Relaxed crystal structures

Mn4Fe3Al (Cm), relaxed in r2SCAN:
{"group": "Cm", "cell": {"a": 8.699, "b": 3.682, "c": 7.237, "beta": 114.42}, "sites": [["Mn", "2a", 0, 0, 0], ["Mn", "2a", 0.0004, 0, 0.4957], ["Mn", "2a", 0.2525, 0, 0.3718], ["Mn", "2a", 0.502, 0, 0.2475], ["Fe", "2a", 0.2482, 0, 0.8708], ["Fe", "2a", 0.7482, 0, 0.1113], ["Fe", "2a", 0.7545, 0, 0.6327], ["Al", "2a", 0.5003, 0, 0.7478]]}
